Relaxed structures: F-43m ZnSe(110) on Fm-3m Mg2Ge(111)

4 cells of ZnSe(110) on 5 of Mg2Ge(111), with [1-10] along [1-21]; the film is strained by −0.7% and −2.7% in the plane and +1.1% along its normal. The learned potential PET-MAD placed the film on the substrate, for up to three pairs of terminations. DFT then relaxed up to 6 Å on each side of the interface, with the rest of the substrate held and the rest of the film rigid, and the same atoms of each slab alone.

The interface (35 Ge, 70 Mg, 40 Se and 40 Zn atoms), relaxed in r2SCAN+rVV10:
185
Lattice="0 7.7679 0 -11.2121 -3.884 0 0 0 57.6" pbc="T T F"
Mg -6.728 -1.293 6.749
Mg -8.97 2.59 6.749
Mg -4.485 2.59 6.749
Mg -0.001 2.59 6.749
Mg -2.243 6.474 6.749
Ge -8.971 0 7.451
Ge -4.486 0 7.451
Ge -0.002 0 7.451
Ge -6.729 3.884 7.451
Ge -2.244 3.884 7.451
Mg -8.969 -2.589 8.45
Mg -6.726 1.295 8.45
Mg -2.242 1.295 8.45
Mg -4.484 5.179 8.45
Mg 0.001 5.179 8.45
Mg -8.968 0 10.248
Mg -4.484 0 10.248
Mg -11.211 3.884 10.248
Mg -6.726 3.884 10.248
Mg -2.241 3.884 10.248
Ge -8.97 -2.589 11.189
Ge -6.727 1.295 11.189
Ge -2.242 1.295 11.189
Ge -4.485 5.179 11.189
Ge 0 5.179 11.189
Mg -6.727 -1.295 12.089
Mg -8.97 2.589 12.089
Mg -4.485 2.589 12.089
Mg 0 2.589 12.089
Mg -2.242 6.473 12.089
Mg -8.97 -2.589 13.92
Mg -6.727 1.295 13.92
Mg -2.242 1.295 13.92
Mg -4.485 5.179 13.92
Mg 0 5.179 13.92
Ge -6.727 -1.295 14.835
Ge -8.97 2.589 14.835
Ge -4.485 2.589 14.835
Ge 0 2.589 14.835
Ge -2.242 6.473 14.835
Mg -8.97 0 15.75
Mg -4.485 0 15.75
Mg 0 0 15.75
Mg -6.727 3.884 15.75
Mg -2.242 3.884 15.75
Mg -6.727 -1.295 17.581
Mg -8.97 2.589 17.581
Mg -4.485 2.589 17.581
Mg 0 2.589 17.581
Mg -2.242 6.473 17.581
Ge -8.97 0 18.497
Ge -4.485 0 18.497
Ge 0 0 18.497
Ge -6.727 3.884 18.497
Ge -2.242 3.884 18.497
Mg -8.97 -2.589 19.412
Mg -6.727 1.295 19.412
Mg -2.242 1.295 19.412
Mg -4.485 5.179 19.412
Mg 0 5.179 19.412
Mg -8.97 0 21.243
Mg -4.485 0 21.243
Mg 0 0 21.243
Mg -6.727 3.884 21.243
Mg -2.242 3.884 21.243
Ge -8.97 -2.589 22.159
Ge -6.727 1.295 22.159
Ge -2.242 1.295 22.159
Ge -4.485 5.179 22.159
Ge 0 5.179 22.159
Mg -6.727 -1.295 23.074
Mg -8.97 2.589 23.074
Mg -4.485 2.589 23.074
Mg 0 2.589 23.074
Mg -2.242 6.473 23.074
Mg -8.97 -2.589 24.905
Mg -6.727 1.295 24.905
Mg -2.242 1.295 24.905
Mg -4.485 5.179 24.905
Mg 0 5.179 24.905
Ge -6.717 -1.334 25.802
Ge -4.489 2.585 25.84
Ge -0.001 2.564 25.785
Ge -2.255 6.495 25.84
Ge -8.969 2.625 25.86
Mg -8.965 -0.01 26.672
Mg -4.529 -0.005 26.739
Mg -0.02 0.004 26.742
Mg -2.217 3.89 26.742
Mg -6.698 3.864 26.759
Mg -6.741 -1.28 28.55
Mg -0.014 2.59 28.539
Mg -8.975 2.602 28.62
Mg -4.484 2.593 28.609
Mg -2.196 6.507 28.601
Ge -8.978 -0.014 29.288
Ge -2.162 3.894 29.419
Ge -4.587 0.026 29.52
Ge -0.06 0.036 29.668
Ge -6.676 3.872 29.786
Mg -4.291 5.215 30.229
Mg -11.137 1.232 30.31
Mg -8.923 -2.441 30.36
Mg -6.948 1.235 30.403
Mg -2.353 1.431 30.504
Zn -4.979 -0.168 32.161
Zn -11.108 3.707 32.267
Zn -5.686 3.655 32.258
Se -9.564 1.774 32.521
Se -3.873 1.899 32.602
Se -4.058 5.494 32.725
Se -9.603 -2.2 32.774
Zn -10.71 -0.176 33.162
Se -6.709 -0.179 34.359
Se -1.189 -0.216 34.447
Se -6.788 3.607 34.492
Zn -8.228 1.681 34.618
Zn -8.074 -2.14 34.657
Zn -2.658 1.692 34.654
Se -1.246 3.675 34.723
Zn -2.64 5.651 34.672
Zn -5.513 -0.209 36.493
Zn -11.065 3.677 36.52
Zn -5.442 3.653 36.541
Se -9.567 -2.175 36.594
Se -9.604 1.738 36.603
Se -4.023 1.702 36.631
Se -4.044 5.625 36.631
Zn -10.985 -0.23 36.654
Zn -8.23 -2.162 38.603
Se -6.792 -0.22 38.603
Se -1.186 -0.22 38.603
Zn -8.23 1.722 38.603
Zn -2.624 1.722 38.603
Se -6.792 3.664 38.603
Se -1.186 3.664 38.603
Zn -2.624 5.606 38.603
Se -9.595 -2.162 40.62
Zn -11.033 -0.22 40.62
Zn -5.427 -0.22 40.62
Se -9.595 1.722 40.62
Se -3.989 1.722 40.62
Zn -11.033 3.664 40.62
Zn -5.427 3.664 40.62
Se -3.989 5.606 40.62
Zn -8.23 -2.162 42.637
Se -6.792 -0.22 42.637
Se -1.186 -0.22 42.637
Zn -8.23 1.722 42.637
Zn -2.624 1.722 42.637
Se -6.792 3.664 42.637
Se -1.186 3.664 42.637
Zn -2.624 5.606 42.637
Se -9.595 -2.162 44.655
Zn -11.033 -0.22 44.655
Zn -5.427 -0.22 44.655
Se -9.595 1.722 44.655
Se -3.989 1.722 44.655
Zn -11.033 3.664 44.655
Zn -5.427 3.664 44.655
Se -3.989 5.606 44.655
Zn -8.217 -2.156 46.641
Zn -8.217 1.728 46.641
Zn -2.611 1.728 46.641
Zn -2.611 5.612 46.641
Se -6.772 -0.215 46.691
Se -1.166 -0.215 46.691
Se -6.772 3.669 46.691
Se -1.166 3.669 46.691
Se -9.603 -2.153 48.65
Se -9.603 1.731 48.65
Se -3.997 1.731 48.65
Se -3.997 5.615 48.65
Zn -11.055 -0.211 48.777
Zn -5.449 -0.211 48.777
Zn -11.055 3.673 48.777
Zn -5.449 3.673 48.777
Zn -7.819 -2.153 50.218
Zn -7.819 1.73 50.218
Zn -2.213 1.731 50.218
Zn -2.213 5.615 50.218
Se -6.661 -0.212 50.877
Se -1.055 -0.212 50.877
Se -6.661 3.672 50.877
Se -1.055 3.672 50.877

The strained slab of F-43m ZnSe(110) alone (40 Se and 40 Zn atoms), relaxed in r2SCAN+rVV10:
80
Lattice="0 7.7679 0 -11.2121 -3.884 0 0 0 32" pbc="T T F"
Se -9.453 -2.164 6.752
Se -9.454 1.72 6.751
Se -3.848 1.721 6.75
Se -3.847 5.605 6.751
Zn -10.612 -0.221 7.411
Zn -5.005 -0.221 7.41
Zn -10.611 3.663 7.411
Zn -5.005 3.663 7.411
Zn -8.242 -2.164 8.853
Zn -8.241 1.72 8.852
Zn -2.636 1.722 8.851
Zn -2.636 5.604 8.852
Se -6.79 -0.223 8.979
Se -1.184 -0.222 8.98
Se -6.79 3.662 8.98
Se -1.184 3.662 8.98
Se -9.567 -2.167 10.94
Se -9.566 1.717 10.939
Se -3.959 1.717 10.939
Se -3.96 5.6 10.939
Zn -11.01 -0.224 10.989
Zn -5.405 -0.225 10.989
Zn -11.011 3.659 10.989
Zn -5.405 3.659 10.989
Zn -8.223 -2.172 12.976
Se -6.785 -0.23 12.976
Se -1.179 -0.23 12.976
Zn -8.223 1.712 12.976
Zn -2.617 1.712 12.976
Se -6.785 3.654 12.976
Se -1.179 3.654 12.976
Zn -2.617 5.596 12.976
Se -9.588 -2.172 14.993
Zn -11.026 -0.23 14.993
Zn -5.42 -0.23 14.993
Se -9.588 1.712 14.993
Se -3.982 1.712 14.993
Zn -11.026 3.654 14.993
Zn -5.42 3.654 14.993
Se -3.982 5.596 14.993
Zn -8.223 -2.172 17.01
Se -6.785 -0.23 17.01
Se -1.179 -0.23 17.01
Zn -8.223 1.712 17.01
Zn -2.617 1.712 17.01
Se -6.785 3.654 17.01
Se -1.179 3.654 17.01
Zn -2.617 5.596 17.01
Se -9.588 -2.172 19.028
Zn -11.026 -0.23 19.028
Zn -5.42 -0.23 19.028
Se -9.588 1.712 19.028
Se -3.982 1.712 19.028
Zn -11.026 3.654 19.028
Zn -5.42 3.654 19.028
Se -3.982 5.596 19.028
Zn -8.21 -2.167 21.014
Zn -8.21 1.717 21.014
Zn -2.604 1.717 21.014
Zn -2.604 5.601 21.014
Se -6.765 -0.225 21.064
Se -1.159 -0.225 21.064
Se -6.765 3.659 21.064
Se -1.159 3.659 21.064
Se -9.596 -2.164 23.023
Se -9.596 1.72 23.023
Se -3.99 1.72 23.023
Se -3.99 5.604 23.023
Zn -11.048 -0.221 23.15
Zn -5.442 -0.221 23.15
Zn -11.048 3.663 23.15
Zn -5.442 3.663 23.15
Zn -7.812 -2.164 24.591
Zn -7.812 1.72 24.591
Zn -2.206 1.72 24.591
Zn -2.206 5.604 24.591
Se -6.654 -0.222 25.25
Se -1.048 -0.222 25.25
Se -6.654 3.662 25.25
Se -1.048 3.662 25.25
